Relaxed structures from a DFT study of interstitial H at the antiphase boundary on (110) in GaP (F-43m); after sliding sideways from the ideal structure

They can include metastable forms, forms that only their symmetry keeps from distorting, and reference structures, such as a clean host or a free molecule. Many lattices were held, and may come from another functional. Learned potentials proposed many of the starting structures, and made any amorphous part.

A periodic cell with the fault and a point defect at one site (108 Ga, 1 H and 108 P atoms, charge +1), relaxed in r2SCAN:
217
Lattice="0 10.9329 0 -11.5961 0 0 0 0 34.8195" pbc="T T T"
Ga -9.665 2.956 0.936
Ga -5.8 2.953 0.942
Ga -1.936 2.956 0.936
P -7.732 4.319 0.931
P -3.868 4.319 0.931
P -0.002 4.319 0.933
Ga -9.662 8.419 0.94
Ga -5.8 8.423 0.937
Ga -1.938 8.419 0.94
P -7.733 9.786 0.929
P -3.867 9.785 0.93
P -0.002 9.78 0.913
Ga -7.73 0.218 2.844
Ga -3.871 0.218 2.844
Ga -0.002 0.227 2.807
Ga -7.727 5.693 2.841
Ga -3.873 5.693 2.841
Ga -0.002 5.691 2.846
P -9.663 1.586 2.888
P -5.8 1.585 2.893
P -1.938 1.586 2.889
P -9.665 7.054 2.894
P -5.8 7.06 2.888
P -1.935 7.054 2.895
P -0.002 9.769 4.723
Ga -9.648 3.001 4.792
Ga -5.801 2.961 4.823
Ga -1.954 3.002 4.792
P -7.719 4.342 4.771
P -3.883 4.342 4.77
P -0.002 4.333 4.773
Ga -9.641 8.428 4.828
Ga -5.8 8.423 4.828
Ga -1.959 8.428 4.829
P -7.726 9.796 4.775
P -3.875 9.796 4.775
Ga -0.002 0.367 6.459
P -9.607 1.568 6.741
P -1.994 1.569 6.74
P -9.669 6.97 6.749
P -1.932 6.97 6.749
Ga -7.716 0.077 6.789
Ga -3.884 0.078 6.789
P -5.801 1.516 6.758
Ga -0.002 5.547 6.793
Ga -7.727 5.553 6.795
Ga -3.873 5.553 6.795
P -5.8 6.979 6.756
H -0.013 10.271 7.737
P -9.669 2.599 8.695
P -5.8 2.591 8.688
P -1.931 2.599 8.694
Ga -7.728 4.016 8.65
Ga -3.873 4.016 8.65
Ga -0.002 4.023 8.652
P -9.607 8.004 8.701
P -1.994 8.003 8.702
P -5.8 8.054 8.686
Ga -7.715 9.493 8.655
Ga -3.885 9.493 8.655
Ga -0.003 9.203 8.986
Ga -9.642 1.141 10.616
Ga -5.8 1.146 10.616
Ga -1.958 1.14 10.615
Ga -5.8 6.608 10.62
P -7.719 5.229 10.673
P -3.882 5.228 10.673
P -0.002 5.238 10.671
Ga -9.648 6.57 10.651
Ga -1.952 6.569 10.651
P -7.726 10.706 10.67
P -3.875 10.707 10.67
P -0.002 10.732 10.724
P -9.665 2.516 12.549
P -1.935 2.516 12.548
P -5.8 2.511 12.555
Ga -7.727 3.878 12.603
Ga -3.872 3.878 12.603
Ga -0.002 3.88 12.599
P -9.662 7.985 12.555
P -5.8 7.984 12.551
P -1.937 7.985 12.555
Ga -0.002 9.343 12.64
Ga -7.729 9.351 12.601
Ga -3.871 9.351 12.601
Ga -5.8 1.148 14.506
Ga -9.661 1.152 14.504
Ga -1.938 1.152 14.503
P -7.732 5.252 14.513
P -3.868 5.252 14.513
P -0.002 5.251 14.511
Ga -9.665 6.614 14.507
Ga -5.8 6.617 14.503
Ga -1.935 6.614 14.507
P -7.732 10.718 14.515
P -3.867 10.719 14.514
P -0.002 10.724 14.532
P -9.664 2.52 16.436
P -5.8 2.519 16.436
P -1.935 2.52 16.435
Ga -7.731 3.885 16.444
Ga -3.868 3.885 16.443
Ga -0.001 3.885 16.442
P -9.665 7.984 16.438
P -5.799 7.985 16.435
P -1.934 7.984 16.438
Ga -7.732 9.35 16.444
Ga -3.867 9.35 16.443
Ga -0.001 9.349 16.454
Ga -9.664 1.153 18.382
Ga -5.799 1.152 18.382
Ga -1.935 1.153 18.381
P -7.731 5.255 18.36
P -3.867 5.255 18.359
P -0.001 5.255 18.359
Ga -9.664 6.618 18.383
Ga -5.799 6.619 18.382
Ga -1.934 6.618 18.383
P -7.732 10.721 18.359
P -3.867 10.721 18.358
P -0.001 10.723 18.364
P -9.664 2.522 20.319
P -5.799 2.522 20.319
P -1.934 2.522 20.319
Ga -7.731 3.887 20.284
Ga -3.867 3.887 20.284
Ga -0.001 3.886 20.283
P -9.664 7.988 20.32
P -5.799 7.989 20.319
P -1.934 7.988 20.32
Ga -7.732 9.353 20.284
Ga -3.866 9.353 20.283
Ga -0.001 9.353 20.287
P -7.732 5.247 22.2
P -3.867 5.247 22.199
P -0.001 5.247 22.199
P -7.732 10.714 22.2
P -3.866 10.714 22.199
P -0.001 10.714 22.201
Ga -9.664 1.139 22.256
Ga -5.799 1.138 22.256
Ga -1.934 1.139 22.256
Ga -9.664 6.605 22.257
Ga -5.799 6.605 22.256
Ga -1.934 6.605 22.257
P -9.665 2.595 24.169
P -5.799 2.595 24.169
P -1.934 2.595 24.169
Ga -7.732 4.011 24.211
Ga -3.867 4.011 24.211
Ga -0.002 4.011 24.211
P -9.665 8.061 24.17
P -5.799 8.061 24.169
P -1.934 8.061 24.17
Ga -7.732 9.477 24.211
Ga -3.867 9.477 24.211
Ga -0.002 9.477 24.212
Ga -7.732 0.094 26.052
Ga -3.867 0.094 26.052
Ga -0.001 0.094 26.052
P -9.665 1.51 26.093
P -5.799 1.51 26.094
P -1.934 1.51 26.093
Ga -7.732 5.56 26.052
Ga -3.867 5.56 26.052
Ga -0.001 5.56 26.052
P -9.665 6.976 26.094
P -5.799 6.977 26.093
P -1.934 6.976 26.094
Ga -9.665 2.966 28.006
Ga -5.8 2.966 28.007
Ga -1.935 2.966 28.006
Ga -9.665 8.432 28.007
Ga -5.8 8.433 28.007
Ga -1.935 8.432 28.007
P -7.732 4.324 28.064
P -3.867 4.324 28.064
P -0.002 4.324 28.064
P -7.732 9.79 28.064
P -3.867 9.79 28.064
P -0.002 9.79 28.062
P -9.665 1.583 29.943
P -5.8 1.583 29.944
P -1.934 1.583 29.943
P -9.665 7.049 29.944
P -1.935 7.049 29.944
P -5.8 7.05 29.944
Ga -7.732 0.218 29.98
Ga -3.867 0.218 29.98
Ga -0.002 0.219 29.977
Ga -7.732 5.685 29.98
Ga -3.867 5.685 29.98
Ga -0.002 5.685 29.98
Ga -9.665 2.954 31.879
Ga -5.8 2.953 31.881
Ga -1.935 2.954 31.88
P -7.732 4.317 31.904
P -3.868 4.317 31.904
P -0.002 4.317 31.905
Ga -9.664 8.419 31.881
Ga -5.8 8.419 31.881
Ga -1.935 8.419 31.882
P -7.732 9.783 31.905
P -3.867 9.783 31.905
P -0.002 9.782 31.899
Ga -7.733 0.221 33.82
Ga -3.867 0.221 33.821
Ga -0.002 0.223 33.81
P -9.665 1.587 33.824
P -5.8 1.587 33.828
P -1.935 1.587 33.825
Ga -7.732 5.686 33.821
Ga -3.868 5.686 33.821
Ga -0.002 5.686 33.822
P -9.665 7.051 33.827
P -5.8 7.053 33.826
P -1.935 7.051 33.828

A periodic cell with the fault and a point defect at one site (108 Ga, 1 H and 108 P atoms, charge +1), relaxed in r2SCAN:
217
Lattice="0 10.9329 0 -11.5961 0 0 0 0 34.8195" pbc="T T T"
Ga -9.663 2.933 0.949
P -7.73 4.296 0.937
P -3.865 4.295 0.936
P 0 4.296 0.937
P -7.73 9.762 0.936
P -3.865 9.763 0.937
P 0 9.762 0.936
Ga -5.798 2.932 0.951
Ga -1.932 2.932 0.952
Ga -9.663 8.399 0.952
Ga -5.797 8.399 0.951
Ga -1.932 8.399 0.952
Ga -11.595 0.197 2.851
Ga -7.729 0.197 2.851
Ga -3.864 0.197 2.853
P -9.662 1.561 2.89
P -5.797 1.561 2.895
P -1.931 1.561 2.895
Ga -7.729 5.664 2.853
Ga -3.864 5.663 2.852
Ga 0.001 5.664 2.853
P -9.662 7.027 2.895
P -5.796 7.027 2.895
P -1.932 7.027 2.895
Ga -9.661 2.948 4.813
Ga -5.796 2.945 4.823
Ga -1.931 2.945 4.823
P -11.595 4.303 4.776
P -7.728 4.303 4.775
P -3.863 4.302 4.775
Ga -9.661 8.41 4.823
Ga -5.795 8.411 4.822
Ga -1.932 8.411 4.822
P -11.594 9.767 4.772
P -7.728 9.767 4.772
P -3.863 9.769 4.775
P -9.661 1.488 6.727
P -5.796 1.489 6.744
P -1.93 1.489 6.744
P -9.661 6.957 6.747
P -5.794 6.957 6.744
P -1.932 6.957 6.744
Ga -11.594 0.073 6.774
Ga -7.728 0.073 6.774
Ga -3.863 0.073 6.78
Ga -11.595 5.543 6.78
Ga -7.727 5.543 6.779
Ga -3.863 5.54 6.779
P -9.661 2.584 8.64
Ga -7.722 3.997 8.622
Ga -3.863 3.99 8.62
Ga -0.004 3.997 8.623
Ga -7.727 9.457 8.615
Ga -3.863 9.46 8.624
Ga 0.001 9.457 8.615
P -5.795 2.575 8.667
P -1.93 2.575 8.667
P -9.661 8.042 8.671
P -5.795 8.041 8.668
P -1.931 8.042 8.668
Ga -9.661 1.113 10.51
Ga -5.791 1.125 10.575
Ga -1.934 1.125 10.575
P -11.594 5.23 10.645
P -7.728 5.23 10.644
P -3.863 5.225 10.636
Ga -9.661 6.587 10.58
Ga -5.79 6.585 10.574
Ga -1.936 6.585 10.574
P -7.724 10.695 10.635
P -3.863 10.697 10.642
P -0.001 10.695 10.635
P -9.661 2.536 12.446
P -5.786 2.512 12.519
P -1.941 2.512 12.519
P -9.662 7.968 12.526
P -5.776 7.959 12.522
P -1.951 7.959 12.522
Ga -7.704 9.302 12.527
Ga -0.023 9.302 12.527
Ga -7.699 3.885 12.567
Ga -3.863 3.895 12.568
Ga -0.028 3.885 12.569
Ga -3.863 9.356 12.567
Ga -9.66 0.82 13.996
Ga -5.78 1.179 14.468
Ga -1.946 1.179 14.468
P -7.73 5.253 14.496
P -3.864 5.252 14.502
P 0.001 5.252 14.497
Ga -9.663 6.619 14.48
Ga -5.793 6.624 14.486
Ga -1.936 6.624 14.486
P -7.678 10.669 14.477
P -3.863 10.722 14.5
P -0.048 10.67 14.476
H -9.686 1.869 15.598
P -5.795 2.516 16.432
P -1.935 2.517 16.432
Ga -3.865 3.897 16.433
P -9.664 7.975 16.43
P -5.798 7.994 16.429
P -1.933 7.995 16.43
Ga -11.583 9.343 16.449
Ga -7.744 9.343 16.45
Ga -3.865 9.367 16.435
Ga -7.653 3.966 16.463
Ga -0.079 3.969 16.468
P -9.665 2.724 16.732
Ga -5.795 1.164 18.39
Ga -1.938 1.164 18.39
P -7.715 5.293 18.394
P -3.867 5.264 18.359
P -0.019 5.296 18.397
Ga -9.664 6.638 18.397
Ga -5.783 6.652 18.396
Ga -1.952 6.654 18.397
P -7.728 10.727 18.362
P -3.866 10.728 18.361
P -0.006 10.726 18.362
Ga -9.665 1.13 18.508
P -5.798 2.528 20.328
P -1.937 2.528 20.328
Ga -7.722 3.899 20.309
Ga -3.867 3.899 20.291
Ga -0.012 3.9 20.31
P -9.665 8 20.333
P -5.792 8.005 20.337
P -1.943 8.006 20.338
Ga -7.729 9.36 20.299
Ga -3.868 9.377 20.302
Ga -0.005 9.36 20.299
P -9.665 2.542 20.388
P -7.731 5.256 22.22
P -3.868 5.251 22.21
P -0.005 5.257 22.221
P -7.732 10.719 22.214
P -3.868 10.726 22.218
P -0.004 10.719 22.214
Ga -9.666 1.139 22.309
Ga -5.801 1.147 22.275
Ga -1.935 1.147 22.275
Ga -9.666 6.611 22.274
Ga -5.797 6.613 22.275
Ga -1.939 6.613 22.275
P -9.666 2.597 24.202
P -5.802 2.597 24.184
P -1.935 2.597 24.184
Ga -7.733 4.014 24.233
Ga -3.868 4.013 24.226
Ga -0.004 4.013 24.234
P -9.667 8.063 24.183
P -5.8 8.063 24.185
P -1.937 8.063 24.185
Ga -7.733 9.478 24.228
Ga -3.869 9.48 24.229
Ga -0.005 9.478 24.228
Ga -7.734 0.09 26.072
Ga -3.869 0.091 26.071
Ga -0.004 0.09 26.072
P -9.667 1.505 26.118
P -5.802 1.506 26.105
P -1.936 1.506 26.105
Ga -7.734 5.559 26.074
Ga -3.869 5.557 26.07
Ga -0.004 5.559 26.074
P -9.667 6.974 26.106
P -5.8 6.973 26.106
P -1.937 6.973 26.106
Ga -9.666 2.959 28.032
Ga -5.801 2.958 28.025
Ga -1.935 2.958 28.025
Ga -9.666 8.425 28.026
Ga -5.8 8.424 28.026
Ga -1.936 8.424 28.026
P -7.733 4.316 28.077
P -3.868 4.315 28.074
P -0.003 4.316 28.077
P -7.733 9.781 28.075
P -3.868 9.782 28.075
P -0.003 9.781 28.075
Ga -7.732 0.206 29.997
Ga -3.867 0.207 29.997
Ga -0.002 0.206 29.997
P -9.665 1.569 29.958
P -5.8 1.57 29.954
P -1.935 1.57 29.954
Ga -7.732 5.673 29.998
Ga -3.867 5.672 29.996
Ga -0.002 5.673 29.998
P -9.666 7.037 29.954
P -5.8 7.037 29.955
P -1.935 7.037 29.955
Ga -9.665 2.938 31.898
Ga -5.8 2.937 31.897
Ga -1.934 2.937 31.897
P -7.732 4.301 31.914
P -3.867 4.3 31.913
P -0.001 4.301 31.914
Ga -9.665 8.404 31.897
Ga -5.799 8.404 31.897
Ga -1.934 8.404 31.897
P -7.732 9.766 31.913
P -3.867 9.767 31.914
P -0.002 9.767 31.913
Ga -7.731 0.201 33.834
Ga -3.866 0.202 33.835
Ga -0.001 0.201 33.834
P -9.664 1.566 33.834
P -5.799 1.567 33.834
P -1.933 1.567 33.834
Ga -7.731 5.669 33.835
Ga -3.866 5.668 33.834
Ga -0.001 5.668 33.835
P -9.664 7.033 33.835
P -5.798 7.033 33.834
P -1.933 7.033 33.834

A periodic cell with the fault and a point defect at one site (108 Ga, 1 H and 108 P atoms, charge +1), relaxed in r2SCAN:
217
Lattice="0 10.9329 0 -11.5961 0 0 0 0 34.8195" pbc="T T T"
P -7.731 4.302 0.939
P -3.865 4.302 0.939
P 0 4.302 0.94
P -7.731 9.768 0.939
P -3.865 9.768 0.939
P 0 9.768 0.94
Ga -9.663 2.938 0.955
Ga -5.798 2.938 0.954
Ga -1.933 2.938 0.955
Ga -9.664 8.405 0.955
Ga -5.798 8.405 0.955
Ga -1.933 8.405 0.955
Ga -7.732 0.205 2.856
Ga -3.866 0.205 2.856
Ga -0.001 0.205 2.857
P -9.664 1.57 2.899
P -5.799 1.569 2.897
P -1.934 1.57 2.899
Ga -7.732 5.672 2.856
Ga -3.866 5.672 2.857
Ga -0.001 5.672 2.857
P -9.665 7.036 2.899
P -5.799 7.036 2.899
P -1.933 7.036 2.899
Ga -9.665 2.955 4.828
Ga -5.8 2.956 4.825
Ga -1.935 2.956 4.827
P -7.733 4.313 4.778
P -3.867 4.313 4.779
P -0.002 4.313 4.779
Ga -9.666 8.422 4.827
Ga -5.8 8.421 4.828
Ga -1.934 8.421 4.828
P -7.733 9.779 4.778
P -3.867 9.778 4.778
P -0.002 9.78 4.779
P -9.666 1.502 6.75
P -5.801 1.502 6.744
P -1.936 1.502 6.748
P -9.667 6.968 6.749
P -1.935 6.968 6.75
Ga -7.734 0.086 6.782
Ga -3.868 0.086 6.782
Ga -0.003 0.087 6.784
Ga -7.734 5.553 6.783
Ga -3.868 5.554 6.783
Ga -0.003 5.553 6.784
P -5.801 6.968 6.75
Ga -7.736 4.007 8.625
Ga -3.868 4.007 8.626
Ga -0.003 4.005 8.626
Ga -7.735 9.472 8.624
Ga -3.869 9.473 8.624
Ga -0.003 9.474 8.627
P -9.667 2.589 8.673
P -5.802 2.591 8.665
P -1.936 2.59 8.67
P -9.668 8.056 8.671
P -5.801 8.057 8.673
P -1.935 8.058 8.672
Ga -9.667 1.138 10.583
Ga -5.803 1.131 10.563
Ga -1.934 1.137 10.576
P -7.735 5.248 10.641
P -0.003 5.244 10.642
P -3.866 5.251 10.641
Ga -9.67 6.604 10.579
Ga -5.803 6.604 10.582
Ga -1.931 6.605 10.58
P -7.736 10.709 10.642
P -3.867 10.713 10.641
P -0.004 10.712 10.644
P -9.667 2.525 12.526
P -5.801 2.536 12.495
P -1.926 2.524 12.52
Ga -3.857 3.877 12.539
P -9.678 7.988 12.521
P -5.802 7.99 12.524
P -1.934 7.99 12.524
Ga -11.593 3.898 12.562
Ga -7.743 3.895 12.556
Ga -7.745 9.345 12.552
Ga -3.867 9.351 12.55
Ga -0.003 9.365 12.565
Ga -5.771 1.116 14.368
Ga -1.925 1.153 14.445
Ga -9.656 1.171 14.469
P -7.743 5.283 14.474
P -3.886 5.271 14.464
P -0.007 5.261 14.495
Ga -9.679 6.648 14.473
Ga -1.922 6.645 14.471
Ga -5.821 6.655 14.479
P -11.587 10.73 14.498
P -7.729 10.716 14.473
P -3.846 10.711 14.487
P -5.941 2.432 16.422
P -9.677 2.539 16.426
P -1.925 2.488 16.427
Ga 0 3.909 16.426
Ga -7.8 3.993 16.423
Ga -3.596 4.09 16.431
P -9.662 8.003 16.426
P -5.8 8.002 16.426
P -1.934 7.994 16.427
Ga -7.728 9.376 16.426
Ga -3.865 9.361 16.424
Ga 0.001 9.369 16.426
H -7.08 1.582 16.464
Ga -9.653 1.171 18.383
Ga -1.921 1.154 18.408
P -7.741 5.282 18.376
P -3.883 5.274 18.394
P -0.006 5.261 18.357
Ga -9.677 6.648 18.378
Ga -1.919 6.648 18.383
Ga -5.82 6.655 18.375
P -11.584 10.729 18.354
P -7.725 10.715 18.381
P -3.84 10.708 18.364
Ga -5.763 1.112 18.49
P -9.663 2.525 20.326
P -1.923 2.523 20.333
Ga -11.59 3.898 20.291
Ga -7.74 3.896 20.295
Ga -3.853 3.878 20.315
P -9.674 7.987 20.331
P -5.799 7.99 20.33
P -1.93 7.991 20.331
Ga -7.742 9.344 20.302
Ga -3.864 9.35 20.303
Ga -11.595 9.366 20.288
P -5.798 2.537 20.357
P -7.731 5.247 22.211
P 0.001 5.243 22.212
P -3.862 5.25 22.213
P -7.733 10.709 22.211
P -3.864 10.712 22.212
P 0.001 10.712 22.209
Ga -9.663 1.138 22.27
Ga -5.799 1.131 22.29
Ga -1.93 1.136 22.278
Ga -9.666 6.603 22.273
Ga -5.799 6.604 22.272
Ga -1.927 6.604 22.274
P -9.662 2.588 24.181
P -5.797 2.591 24.188
P -1.931 2.589 24.183
Ga -11.594 4.005 24.228
Ga -7.732 4.006 24.227
Ga -3.863 4.006 24.229
P -9.662 8.055 24.182
P -5.797 8.056 24.18
P -1.93 8.057 24.182
Ga -11.593 9.473 24.226
Ga -7.73 9.472 24.229
Ga -3.864 9.472 24.229
Ga -11.594 0.086 26.069
Ga -7.73 0.086 26.071
Ga -3.864 0.086 26.071
P -9.662 1.501 26.104
P -5.797 1.501 26.109
P -1.931 1.501 26.105
Ga -11.595 5.552 26.07
Ga -7.73 5.553 26.07
Ga -3.864 5.554 26.071
P -9.662 6.968 26.104
P -5.797 6.968 26.103
P -1.931 6.968 26.104
Ga -9.662 2.955 28.025
Ga -5.797 2.956 28.028
Ga -1.931 2.955 28.026
Ga -9.662 8.421 28.026
Ga -5.797 8.421 28.026
Ga -1.931 8.421 28.026
P -11.595 4.312 28.075
P -7.73 4.313 28.075
P -3.864 4.312 28.075
P -11.595 9.779 28.074
P -7.73 9.778 28.076
P -3.864 9.778 28.075
Ga -7.73 0.205 29.997
Ga -3.865 0.205 29.997
Ga 0.001 0.205 29.997
P -9.663 1.569 29.954
P -5.797 1.569 29.956
P -1.932 1.569 29.955
Ga -7.73 5.672 29.997
Ga -3.864 5.672 29.997
Ga 0.001 5.671 29.997
P -9.663 7.036 29.955
P -5.797 7.035 29.955
P -1.932 7.036 29.955
Ga -9.663 2.938 31.899
Ga -5.797 2.938 31.899
Ga -1.932 2.938 31.899
P -7.73 4.301 31.914
P -3.864 4.301 31.915
P 0.001 4.301 31.915
Ga -9.663 8.404 31.899
Ga -5.797 8.404 31.899
Ga -1.932 8.404 31.899
P -7.73 9.768 31.915
P -3.865 9.768 31.915
P 0.001 9.768 31.914
Ga -7.73 0.205 33.837
Ga -3.865 0.205 33.837
Ga 0.001 0.205 33.837
P -9.663 1.57 33.837
P -5.797 1.57 33.836
P -1.932 1.57 33.837
Ga -7.73 5.671 33.837
Ga -3.865 5.671 33.837
Ga 0.001 5.671 33.837
P -9.663 7.036 33.837
P -5.797 7.036 33.837
P -1.932 7.036 33.837

A periodic cell with the fault and a point defect at one site (108 Ga, 1 H and 108 P atoms, charge +1), relaxed in r2SCAN:
217
Lattice="0 10.9329 0 -11.5961 0 0 0 0 34.8195" pbc="T T T"
P -11.595 4.302 0.936
P -7.729 4.303 0.936
P -3.864 4.302 0.937
P -11.595 9.769 0.937
P -7.729 9.769 0.937
P -3.864 9.769 0.936
Ga -9.662 2.939 0.952
Ga -5.797 2.939 0.953
Ga -1.931 2.939 0.953
Ga -9.662 8.406 0.953
Ga -5.796 8.406 0.953
Ga -1.932 8.406 0.953
Ga -7.729 0.208 2.853
Ga -3.864 0.208 2.853
Ga 0.001 0.208 2.853
P -9.662 1.571 2.892
P -5.797 1.572 2.896
P -1.931 1.572 2.896
Ga -11.595 5.675 2.852
Ga -7.729 5.675 2.852
Ga -3.864 5.674 2.854
P -9.662 7.039 2.895
P -5.796 7.038 2.895
P -1.932 7.038 2.895
Ga -9.661 2.961 4.817
Ga -5.796 2.96 4.824
Ga -1.93 2.96 4.824
P -11.594 4.318 4.773
P -7.728 4.317 4.773
P -3.863 4.317 4.775
Ga -9.661 8.427 4.824
Ga -5.795 8.426 4.824
Ga -1.931 8.426 4.823
P -11.594 9.783 4.774
P -7.727 9.783 4.774
P -3.863 9.784 4.774
P -9.66 1.507 6.731
P -5.795 1.508 6.745
P -1.929 1.508 6.745
P -9.66 6.976 6.744
P -5.794 6.975 6.744
P -1.93 6.975 6.744
Ga -11.593 0.092 6.778
Ga -7.727 0.092 6.778
Ga -3.862 0.093 6.778
Ga -11.593 5.561 6.776
Ga -7.727 5.561 6.776
Ga -3.862 5.559 6.78
P -9.659 2.599 8.648
Ga -11.593 4.016 8.617
Ga -7.724 4.016 8.617
Ga -3.86 4.015 8.623
Ga -11.593 9.48 8.622
Ga -7.724 9.48 8.622
Ga -3.86 9.482 8.621
P -5.794 2.599 8.666
P -1.927 2.599 8.666
P -9.659 8.065 8.667
P -5.792 8.065 8.665
P -1.929 8.065 8.665
Ga -9.658 1.141 10.539
Ga -5.793 1.148 10.576
Ga -1.927 1.148 10.576
P -11.593 5.258 10.63
P -7.723 5.258 10.63
P -3.86 5.252 10.64
Ga -9.658 6.613 10.575
Ga -5.789 6.614 10.575
Ga -1.931 6.614 10.575
P -11.592 10.721 10.637
P -7.724 10.721 10.636
P -3.86 10.727 10.633
P -9.658 2.544 12.46
P -5.79 2.528 12.523
P -1.929 2.529 12.523
Ga -7.714 3.9 12.54
Ga -0.005 3.9 12.54
P -9.657 8 12.518
P -5.784 8.006 12.513
P -1.934 8.005 12.514
Ga -3.859 9.377 12.548
Ga -3.86 3.9 12.559
Ga -11.593 9.36 12.551
Ga -7.721 9.361 12.551
Ga -9.656 1.132 14.339
Ga -5.787 1.163 14.46
Ga -1.929 1.164 14.459
P -7.707 5.293 14.456
P -3.859 5.264 14.492
P -0.01 5.293 14.456
Ga -9.657 6.637 14.453
Ga -5.775 6.653 14.454
Ga -1.942 6.652 14.454
P -11.592 10.727 14.488
P -7.72 10.727 14.488
P -3.858 10.728 14.489
P -9.655 2.722 16.118
P -5.787 2.516 16.419
P -1.928 2.516 16.419
Ga -3.858 3.897 16.417
Ga -7.645 3.966 16.386
Ga -0.07 3.965 16.386
P -9.656 7.975 16.42
P -5.791 7.995 16.421
P -1.926 7.995 16.421
Ga -11.576 9.344 16.401
Ga -7.737 9.344 16.401
Ga -3.858 9.367 16.415
H -9.654 1.845 17.236
P -3.857 5.253 18.348
Ga -5.774 1.179 18.383
Ga -1.941 1.179 18.383
P -11.588 5.253 18.353
P -7.723 5.252 18.354
Ga -9.656 6.619 18.369
Ga -5.786 6.624 18.364
Ga -1.929 6.625 18.365
P -7.673 10.671 18.374
P -3.857 10.721 18.35
P -0.043 10.67 18.374
Ga -9.657 0.823 18.856
P -5.78 2.513 20.331
P -1.935 2.514 20.331
Ga -7.693 3.886 20.283
Ga -3.858 3.896 20.282
Ga -0.023 3.887 20.282
P -9.656 7.969 20.324
P -5.77 7.959 20.328
P -1.945 7.96 20.328
Ga -7.698 9.302 20.324
Ga -0.016 9.303 20.324
Ga -3.858 9.356 20.284
P -9.656 2.539 20.405
P -11.589 5.232 22.207
P -7.723 5.231 22.206
P -3.858 5.226 22.215
P -11.593 10.697 22.216
P -7.72 10.696 22.216
P -3.858 10.698 22.209
Ga -9.656 1.114 22.339
Ga -5.787 1.126 22.275
Ga -1.93 1.126 22.275
Ga -9.656 6.589 22.271
Ga -5.785 6.586 22.277
Ga -1.931 6.586 22.277
P -9.657 2.586 24.21
P -5.792 2.576 24.183
P -1.927 2.577 24.183
Ga -7.718 3.998 24.228
Ga -3.859 3.992 24.231
Ga 0 3.999 24.229
P -9.658 8.044 24.179
P -5.792 8.043 24.182
P -1.927 8.043 24.182
Ga -11.592 9.459 24.236
Ga -7.723 9.459 24.236
Ga -3.859 9.461 24.227
Ga -11.591 0.076 26.077
Ga -7.725 0.076 26.077
Ga -3.86 0.076 26.07
P -9.658 1.49 26.123
P -5.793 1.491 26.107
P -1.927 1.491 26.106
Ga -11.592 5.546 26.072
Ga -7.725 5.546 26.071
Ga -3.86 5.542 26.071
P -9.658 6.959 26.104
P -5.792 6.959 26.106
P -1.929 6.959 26.106
Ga -5.794 2.948 28.027
Ga -1.929 2.948 28.027
Ga -9.659 2.95 28.037
Ga -9.659 8.414 28.027
Ga -5.793 8.414 28.028
Ga -1.93 8.414 28.028
P -11.592 4.306 28.075
P -7.726 4.306 28.075
P -3.861 4.305 28.076
P -11.593 9.77 28.079
P -7.726 9.77 28.078
P -3.861 9.772 28.075
Ga -11.593 0.2 29.999
Ga -7.727 0.2 29.999
Ga -3.862 0.201 29.997
P -9.66 1.564 29.96
P -5.795 1.564 29.955
P -1.929 1.565 29.955
Ga -11.593 5.667 29.997
Ga -7.727 5.668 29.997
Ga -3.862 5.666 29.998
P -9.66 7.03 29.955
P -5.794 7.031 29.955
P -1.93 7.03 29.955
Ga -9.661 2.936 31.901
Ga -5.796 2.936 31.899
Ga -1.93 2.936 31.899
P -11.594 4.299 31.913
P -7.728 4.299 31.913
P -3.863 4.299 31.914
Ga -9.661 8.402 31.898
Ga -5.795 8.402 31.899
Ga -1.931 8.402 31.898
P -11.594 9.765 31.914
P -7.728 9.765 31.915
P -3.863 9.766 31.913
Ga -11.593 0.205 33.836
Ga -7.728 0.205 33.836
Ga -3.862 0.205 33.835
P -9.661 1.569 33.835
P -5.795 1.569 33.835
P -1.93 1.57 33.835
Ga -11.593 5.671 33.835
Ga -7.728 5.672 33.835
Ga -3.862 5.671 33.836
P -9.661 7.036 33.835
P -5.795 7.036 33.835
P -1.93 7.036 33.835
